Relaxed structures: P21/c LaTaO4(100) on Pnma YScO3(100)

1 cell of LaTaO4(100) on 1 of YScO3(100), with [010] along [001]; the film is strained by +1.1% and −2.6% in the plane and +0.9% along its normal. The learned potential PET-MAD placed the film on the substrate, for up to three pairs of terminations. DFT then relaxed up to 6 Å on each side of the interface, with the rest of the substrate held and the rest of the film rigid, and the same atoms of each slab alone.

The interface (12 La, 90 O, 14 Sc, 12 Ta and 14 Y atoms), relaxed in r2SCAN+rVV10:
142
Lattice="5.4169 0 0 0 7.8883 0 0 0 56" pbc="T T F"
O 3.432 0.138 7.383
O 3.432 3.809 7.382
O 0.574 1.974 7.83
Y 2.796 5.918 8.056
Sc 5.248 0.116 8.239
Sc 5.247 3.831 8.238
Y 2.654 1.975 8.393
O 4.911 5.918 8.393
O 1.573 4.487 9.338
O 1.574 7.346 9.338
O 4.4 0.506 9.987
O 4.399 3.435 9.985
O 1.989 1.973 10.66
Y 0.148 5.917 10.654
Sc 2.673 0.02 11.023
Sc 2.672 3.925 11.023
O 3.386 5.917 11.27
Y 5.303 1.973 11.414
O 1.044 4.484 12.168
O 1.046 7.349 12.169
O 3.734 0.532 12.78
O 3.734 3.413 12.78
Y 2.606 5.916 13.517
O 0.702 1.972 13.555
Sc 0 0 13.881
Sc 0 3.944 13.881
Y 2.811 1.972 14.245
O 4.715 5.916 14.207
O 1.683 4.476 14.983
O 1.683 7.357 14.983
O 4.392 0.532 15.637
O 4.392 3.413 15.637
O 2.006 1.972 16.413
Y 0.102 5.916 16.375
Sc 2.708 0 16.739
Sc 2.708 3.944 16.739
Y 5.314 1.972 17.102
O 3.41 5.916 17.064
O 1.025 4.476 17.84
O 1.025 7.357 17.84
O 3.734 0.532 18.494
O 3.734 3.413 18.494
Y 2.606 5.916 19.232
O 0.702 1.972 19.27
Sc 0 0 19.596
Sc 0 3.944 19.596
O 4.715 5.916 19.922
Y 2.811 1.972 19.96
O 1.683 4.476 20.698
O 1.683 7.357 20.698
O 4.385 0.524 21.332
O 4.38 3.412 21.328
Y 0.098 5.92 22.072
O 2.027 1.969 22.169
Sc 2.731 3.952 22.447
Sc 2.735 7.878 22.453
Y 5.292 1.97 22.816
O 3.396 5.914 22.787
O 1.013 4.444 23.5
O 1.027 7.376 23.517
O 3.811 0.529 24.173
O 3.793 3.42 24.176
O 0.541 1.97 25.009
Y 2.708 5.912 25.036
Sc 0.087 4.034 25.203
Sc 0.104 7.799 25.222
O 4.795 5.917 25.45
Y 2.667 1.977 25.548
O 1.897 4.111 26.158
O 1.943 7.721 26.161
O 3.457 2.06 27.672
O 0.595 5.976 27.956
O 0.716 1.891 28.146
O 3.273 5.841 28.177
La 1.927 3.984 28.515
La 2.016 7.849 28.534
Ta 4.636 2.004 29.287
Ta 4.748 5.955 29.335
O 4.384 0.028 29.351
O 4.955 3.945 29.367
O 2.845 2.309 30.246
O 1.067 6.38 30.387
O 0.179 1.741 31.018
O 3.813 5.643 31.093
O 1.598 4.128 31.938
O 2.415 0.203 31.978
Ta 1.9 2.148 31.961
Ta 2.1 6.096 31.98
La 4.612 0.273 33.318
O 3.312 2.35 33.254
La 4.801 4.218 33.32
O 0.684 6.293 33.255
O 0.716 2.09 33.585
O 3.279 6.035 33.586
O 3.424 0.378 35.358
O 0.572 4.321 35.359
La 1.905 2.192 35.625
La 2.09 6.137 35.627
O 0.602 0.116 35.692
O 3.393 4.061 35.695
Ta 4.601 0.234 36.978
O 5.164 2.282 36.972
Ta 4.81 4.177 36.979
O 4.248 6.226 36.974
O 2.897 0.879 37.832
O 1.098 4.823 37.833
O 0.188 0.07 38.646
O 3.809 4.012 38.648
Ta 1.896 0.702 39.502
O 1.547 2.606 39.511
Ta 2.1 4.645 39.503
O 2.448 6.549 39.512
O 3.312 0.823 40.788
O 0.684 4.766 40.789
La 4.801 2.692 40.854
La 4.612 6.635 40.852
O 0.716 0.563 41.118
O 3.279 4.509 41.12
O 0.572 2.795 42.893
O 3.424 6.74 42.892
La 1.905 0.666 43.159
O 3.393 2.534 43.229
La 2.09 4.61 43.161
O 0.602 6.478 43.226
O 5.157 0.76 44.506
Ta 4.823 2.686 44.507
O 4.255 4.704 44.508
Ta 4.59 6.631 44.507
O 1.094 3.289 45.393
O 2.903 7.233 45.393
O 3.801 2.467 46.16
O 0.198 6.416 46.157
O 1.587 1.1 47.084
Ta 2.09 3.117 47.135
O 2.411 5.043 47.083
Ta 1.91 7.061 47.136
La 4.767 1.215 48.074
La 4.651 5.159 48.071
O 0.584 3.246 48.269
O 3.417 7.19 48.269
O 3.311 2.994 48.615
O 0.687 6.936 48.615

The strained slab of P21/c LaTaO4(100) alone (12 La, 48 O and 12 Ta atoms), relaxed in r2SCAN+rVV10:
72
Lattice="5.4169 0 0 0 7.8883 0 0 0 34.56" pbc="T T F"
O 3.377 1.907 6.902
O 0.595 5.851 6.903
O 0.688 1.649 7.244
O 3.284 5.593 7.247
La 1.92 3.699 7.44
La 2.051 7.644 7.447
Ta 4.599 1.8 8.381
O 5.109 3.797 8.437
Ta 4.79 5.743 8.383
O 4.282 7.742 8.437
O 2.88 2.419 9.357
O 1.092 6.363 9.36
O 0.169 1.598 10.124
O 3.805 5.543 10.126
O 2.434 0.179 11
Ta 1.876 2.155 11.013
O 1.54 4.123 11.002
Ta 2.097 6.099 11.014
O 3.301 2.346 12.292
O 0.673 6.289 12.293
La 4.601 0.27 12.356
La 4.789 4.215 12.358
O 0.705 2.086 12.622
O 3.268 6.032 12.624
O 3.413 0.375 14.396
O 0.561 4.318 14.397
O 0.591 0.113 14.729
La 1.893 2.189 14.663
O 3.382 4.058 14.733
La 2.079 6.133 14.665
Ta 4.59 0.231 16.015
O 5.152 2.279 16.01
Ta 4.799 4.174 16.017
O 4.237 6.223 16.011
O 2.885 0.876 16.87
O 1.087 4.82 16.871
O 0.176 0.067 17.683
O 3.797 4.009 17.686
Ta 1.885 0.699 18.54
O 1.536 2.603 18.549
Ta 2.088 4.642 18.541
O 2.437 6.546 18.55
O 3.301 0.82 19.826
O 0.673 4.763 19.827
La 4.789 2.688 19.892
La 4.601 6.632 19.89
O 0.705 0.56 20.156
O 3.268 4.506 20.158
O 0.561 2.791 21.931
O 3.413 6.737 21.93
La 1.893 0.663 22.197
La 2.079 4.607 22.198
O 3.382 2.531 22.266
O 0.591 6.475 22.263
O 5.146 0.757 23.544
Ta 4.812 2.683 23.545
O 4.244 4.701 23.546
Ta 4.579 6.628 23.545
O 1.082 3.286 24.431
O 2.892 7.23 24.431
O 3.79 2.464 25.197
O 0.187 6.412 25.195
O 1.576 1.097 26.121
O 2.4 5.04 26.121
Ta 2.078 3.113 26.173
Ta 1.899 7.058 26.174
La 4.755 1.212 27.112
La 4.64 5.156 27.109
O 0.572 3.243 27.307
O 3.405 7.187 27.306
O 3.3 2.991 27.653
O 0.676 6.933 27.652
